Relaxed structures from a DFT study of pyridine adsorbed on bare hexagonal La2O3(0001)

They can include metastable forms and reference structures, such as a clean host or a free molecule. Learned potentials proposed many of the starting structures, and made any amorphous part.

A slab (C5H5La36NO54), relaxed in r2SCAN+rVV10 with the first 45 atoms held:
101
Lattice="11.7859 0 0 -5.893 10.2069 0 0 0 31" pbc="T T F"
O 1.963 1.134 5
O 5.891 1.134 5
O 9.82 1.134 5
O -0.001 4.536 5
O 3.927 4.536 5
O 7.856 4.536 5
O -1.966 7.938 5
O 1.963 7.938 5
O 5.891 7.938 5
La -0.001 2.267 5.603
La 3.928 2.267 5.603
La 7.856 2.267 5.603
La -1.965 5.67 5.603
La 1.963 5.67 5.603
La 5.892 5.67 5.603
La -3.93 9.072 5.603
La -0.001 9.072 5.603
La 3.928 9.072 5.603
O 3.926 0 7.106
O 7.855 0 7.106
O 11.784 0 7.106
O 1.962 3.402 7.106
O 5.891 3.402 7.106
O 9.819 3.402 7.106
O -0.002 6.805 7.106
O 3.926 6.805 7.106
O 7.855 6.805 7.106
La 1.96 1.131 8.585
La 5.888 1.131 8.585
La 9.817 1.131 8.585
La -0.005 4.533 8.585
La 3.924 4.533 8.585
La 7.853 4.533 8.585
La -1.969 7.936 8.585
La 1.96 7.936 8.585
La 5.888 7.936 8.585
O -0.004 2.265 9.241
O 3.924 2.265 9.241
O 7.853 2.265 9.241
O -1.968 5.668 9.241
O 1.96 5.668 9.241
O 5.889 5.668 9.241
O -3.933 9.07 9.241
O -0.004 9.07 9.241
O 3.924 9.07 9.241
O 1.947 1.143 11.035
O 5.886 1.099 10.995
O 9.834 1.141 11.03
O -0.001 4.516 11.034
O -1.942 7.951 10.982
O 1.93 7.951 10.995
O 3.943 4.544 11.068
O 7.831 4.548 11.076
O 5.889 7.91 11.077
La 7.834 2.25 11.674
La -0.004 2.266 11.681
La 3.943 2.254 11.688
La -1.96 5.696 11.675
La 1.959 5.69 11.687
La -3.904 9.063 11.675
La -0.011 9.067 11.676
La 3.901 9.063 11.674
La 5.88 5.663 11.751
O 5.903 3.176 13.12
O -3.726 6.92 13.125
O 3.736 6.929 13.121
O 7.892 0.024 13.182
O 1.989 3.42 13.229
O 9.783 3.417 13.216
O -0.02 6.765 13.166
O -2.009 10.204 13.164
O 5.888 10.168 13.215
La 7.923 4.497 14.606
La 5.886 8.017 14.605
La 1.963 1.121 14.688
La 5.898 1.139 14.666
La 9.806 1.13 14.697
La -0.008 4.544 14.691
La 3.848 4.487 14.708
O 5.898 5.675 14.687
La -1.986 7.927 14.681
La 1.97 7.94 14.663
O -0.005 9.07 15.239
O 3.924 2.238 15.322
O -0.008 2.264 15.278
O 1.94 5.681 15.332
O 7.858 2.28 15.359
O -1.976 5.656 15.353
O -3.951 9.069 15.354
O 3.934 9.075 15.355
H 5.944 3.344 17.414
N 4.72 5.001 17.37
H 3.666 6.766 17.376
C 5.914 4.423 17.537
C 4.649 6.327 17.515
C 7.075 5.134 17.82
C 5.753 7.127 17.796
H 8.02 4.615 17.938
C 6.994 6.518 17.932
H 5.634 8.201 17.89
H -3.905 7.111 18.122

A slab (C5H5La36NO54), relaxed in r2SCAN+rVV10 with the first 45 atoms held:
101
Lattice="11.7859 0 0 -5.893 10.2069 0 0 0 31" pbc="T T F"
O 1.963 1.134 5
O 5.891 1.134 5
O 9.82 1.134 5
O -0.001 4.536 5
O 3.927 4.536 5
O 7.856 4.536 5
O -1.966 7.938 5
O 1.963 7.938 5
O 5.891 7.938 5
La -0.001 2.267 5.603
La 3.928 2.267 5.603
La 7.856 2.267 5.603
La -1.965 5.67 5.603
La 1.963 5.67 5.603
La 5.892 5.67 5.603
La -3.93 9.072 5.603
La -0.001 9.072 5.603
La 3.928 9.072 5.603
O 3.926 0 7.106
O 7.855 0 7.106
O 11.784 0 7.106
O 1.962 3.402 7.106
O 5.891 3.402 7.106
O 9.819 3.402 7.106
O -0.002 6.805 7.106
O 3.926 6.805 7.106
O 7.855 6.805 7.106
La 1.96 1.131 8.585
La 5.888 1.131 8.585
La 9.817 1.131 8.585
La -0.005 4.533 8.585
La 3.924 4.533 8.585
La 7.853 4.533 8.585
La -1.969 7.936 8.585
La 1.96 7.936 8.585
La 5.888 7.936 8.585
O -0.004 2.265 9.241
O 3.924 2.265 9.241
O 7.853 2.265 9.241
O -1.968 5.668 9.241
O 1.96 5.668 9.241
O 5.889 5.668 9.241
O -3.933 9.07 9.241
O -0.004 9.07 9.241
O 3.924 9.07 9.241
O 9.821 1.114 11.034
O -0.034 4.549 10.995
O 7.88 4.549 10.982
O -1.971 7.903 10.995
O 1.976 7.946 11.03
O 5.875 7.948 11.034
O 1.979 1.142 11.068
O 5.866 1.146 11.076
O 3.925 4.507 11.077
La -0.005 2.288 11.688
La 7.861 2.293 11.675
La -1.975 5.664 11.676
La 1.936 5.66 11.674
La 5.917 5.661 11.675
La -3.914 9.058 11.688
La -0.024 9.054 11.674
La 3.925 9.071 11.681
La 3.916 2.26 11.752
O 1.771 3.526 13.12
O 6.095 3.518 13.125
O -1.954 9.979 13.12
O 0.025 0.017 13.229
O 7.819 0.015 13.216
O 9.801 3.363 13.166
O 0.035 6.827 13.182
O 3.923 6.766 13.215
O 7.812 6.803 13.164
La 5.958 1.094 14.606
La 3.923 4.615 14.605
La 1.883 1.085 14.707
La 9.812 1.141 14.691
O 3.933 2.272 14.686
La 0.006 4.538 14.663
La 7.836 4.525 14.681
La -1.96 7.944 14.665
La 1.95 7.933 14.697
La 5.892 7.926 14.689
O -1.97 5.668 15.239
O -0.025 2.279 15.33
O -3.933 9.043 15.323
O 3.921 9.069 15.278
O 7.845 2.253 15.354
O 1.971 5.671 15.357
O 5.872 5.667 15.354
O 0.002 9.084 15.359
N 2.754 1.598 17.369
H 1.737 3.386 17.379
H -1.952 10.122 17.407
C 3.936 0.994 17.532
C 2.711 2.925 17.516
C 5.112 1.68 17.815
C 3.831 3.7 17.796
H 6.045 1.14 17.93
C 5.06 3.065 17.929
H 3.736 4.776 17.894
H 5.96 3.639 18.118

A slab (C5H5La36NO54), relaxed in r2SCAN+rVV10 with the first 45 atoms held:
101
Lattice="11.7859 0 0 -5.893 10.2069 0 0 0 31" pbc="T T F"
O 1.963 1.134 5
O 5.891 1.134 5
O 9.82 1.134 5
O -0.001 4.536 5
O 3.927 4.536 5
O 7.856 4.536 5
O -1.966 7.938 5
O 1.963 7.938 5
O 5.891 7.938 5
La -0.001 2.267 5.603
La 3.928 2.267 5.603
La 7.856 2.267 5.603
La -1.965 5.67 5.603
La 1.963 5.67 5.603
La 5.892 5.67 5.603
La -3.93 9.072 5.603
La -0.001 9.072 5.603
La 3.928 9.072 5.603
O 3.926 0 7.106
O 7.855 0 7.106
O 11.784 0 7.106
O 1.962 3.402 7.106
O 5.891 3.402 7.106
O 9.819 3.402 7.106
O -0.002 6.805 7.106
O 3.926 6.805 7.106
O 7.855 6.805 7.106
La 1.96 1.131 8.585
La 5.888 1.131 8.585
La 9.817 1.131 8.585
La -0.005 4.533 8.585
La 3.924 4.533 8.585
La 7.853 4.533 8.585
La -1.969 7.936 8.585
La 1.96 7.936 8.585
La 5.888 7.936 8.585
O -0.004 2.265 9.241
O 3.924 2.265 9.241
O 7.853 2.265 9.241
O -1.968 5.668 9.241
O 1.96 5.668 9.241
O 5.889 5.668 9.241
O -3.933 9.07 9.241
O -0.004 9.07 9.241
O 3.924 9.07 9.241
O 1.961 1.135 11.037
O 5.882 1.132 11.035
O 9.823 1.131 11.034
O -0.01 4.53 11.027
O 3.93 4.53 11.028
O 7.854 4.538 11.005
O -1.966 7.934 11.027
O 1.96 7.94 11.022
O 5.886 7.935 11.028
La -0.001 2.268 11.695
La 3.921 2.267 11.696
La 7.853 2.276 11.68
La -1.977 5.663 11.676
La 1.96 5.665 11.675
La 5.898 5.662 11.676
La -3.932 9.07 11.688
La -0.004 9.07 11.679
La 3.924 9.07 11.68
O 5.931 3.42 13.141
O 9.78 3.417 13.143
O 1.957 3.455 13.147
O 7.852 6.792 13.15
O 0.017 6.798 13.18
O 3.904 6.797 13.18
O -1.961 10.167 13.171
O 1.959 10.201 13.176
O 5.883 10.172 13.174
La -0.002 4.552 14.641
La 3.923 4.554 14.64
La 1.959 1.118 14.733
La 5.902 1.122 14.654
La 9.807 1.123 14.656
La 7.853 4.531 14.665
La -1.961 7.934 14.651
La 1.96 7.927 14.684
La 5.882 7.935 14.653
O -0.031 2.29 15.213
O 3.953 2.29 15.2
O 7.854 2.26 15.284
O -1.968 5.671 15.272
O 1.961 5.657 15.333
O 5.888 5.671 15.274
O -3.932 9.027 15.298
O -0.001 9.068 15.295
O 3.922 9.068 15.293
H 1.967 3.258 17.37
N 2.002 1.199 17.452
H -3.848 9.375 17.697
C 2.019 2.4 18.035
C 2.063 0.115 18.229
C 2.099 2.57 19.408
C 2.146 0.19 19.613
H 2.109 3.567 19.831
C 2.165 1.44 20.213
H -3.698 9.489 20.202
H 2.23 1.535 21.29

A slab (C5H5La36NO54), relaxed in r2SCAN+rVV10 with the first 45 atoms held:
101
Lattice="11.7859 0 0 -5.893 10.2069 0 0 0 31" pbc="T T F"
O 1.963 1.134 5
O 5.891 1.134 5
O 9.82 1.134 5
O -0.001 4.536 5
O 3.927 4.536 5
O 7.856 4.536 5
O -1.966 7.938 5
O 1.963 7.938 5
O 5.891 7.938 5
La -0.001 2.267 5.603
La 3.928 2.267 5.603
La 7.856 2.267 5.603
La -1.965 5.67 5.603
La 1.963 5.67 5.603
La 5.892 5.67 5.603
La -3.93 9.072 5.603
La -0.001 9.072 5.603
La 3.928 9.072 5.603
O 3.926 0 7.106
O 7.855 0 7.106
O 11.784 0 7.106
O 1.962 3.402 7.106
O 5.891 3.402 7.106
O 9.819 3.402 7.106
O -0.002 6.805 7.106
O 3.926 6.805 7.106
O 7.855 6.805 7.106
La 1.96 1.131 8.585
La 5.888 1.131 8.585
La 9.817 1.131 8.585
La -0.005 4.533 8.585
La 3.924 4.533 8.585
La 7.853 4.533 8.585
La -1.969 7.936 8.585
La 1.96 7.936 8.585
La 5.888 7.936 8.585
O -0.004 2.265 9.241
O 3.924 2.265 9.241
O 7.853 2.265 9.241
O -1.968 5.668 9.241
O 1.96 5.668 9.241
O 5.889 5.668 9.241
O -3.933 9.07 9.241
O -0.004 9.07 9.241
O 3.924 9.07 9.241
O 5.913 1.145 10.995
O 9.791 1.147 10.995
O 0.006 4.539 11.021
O 3.909 4.541 11.035
O 7.854 4.503 10.994
O 1.958 7.919 11.035
O 1.962 1.107 11.068
O -1.988 7.95 11.068
O 5.91 7.949 11.066
La -0.025 2.26 11.678
La 3.949 2.258 11.684
La 7.85 2.264 11.685
La -1.983 5.652 11.677
La 1.952 5.663 11.678
La 5.908 5.65 11.676
La -3.932 9.071 11.732
La 0.002 9.095 11.683
La 3.919 9.095 11.677
O 4.101 0.1 13.129
O 11.606 0.098 13.13
O 7.854 6.599 13.128
O -1.932 3.42 13.178
O 1.935 3.364 13.198
O 5.866 3.431 13.165
O -0.046 6.798 13.197
O 3.962 6.825 13.212
O 1.973 10.167 13.168
La 1.959 1.202 14.625
La -1.91 7.896 14.62
La 5.833 7.905 14.625
La 5.862 1.115 14.711
La 9.827 1.123 14.677
La -0.015 4.526 14.692
La 3.935 4.541 14.676
La 7.85 4.545 14.675
La 1.971 7.942 14.678
O -3.932 9.071 14.762
O 7.847 2.261 15.242
O 0.002 2.263 15.35
O 3.908 2.291 15.299
O -1.967 5.673 15.349
O 1.96 5.668 15.266
O 5.884 5.677 15.346
O 0.005 9.042 15.304
O 3.929 9.061 15.35
H -1.856 7.94 17.74
N -2.854 9.742 17.726
C 1.846 0.133 17.758
H 1.855 1.222 17.755
H 7.873 6.543 17.803
C -3.989 7.624 17.796
C 6.561 8.261 17.828
C -2.84 8.408 17.751
C -5.255 9.65 17.8
H 5.592 10.191 17.811
H 5.642 7.686 17.869
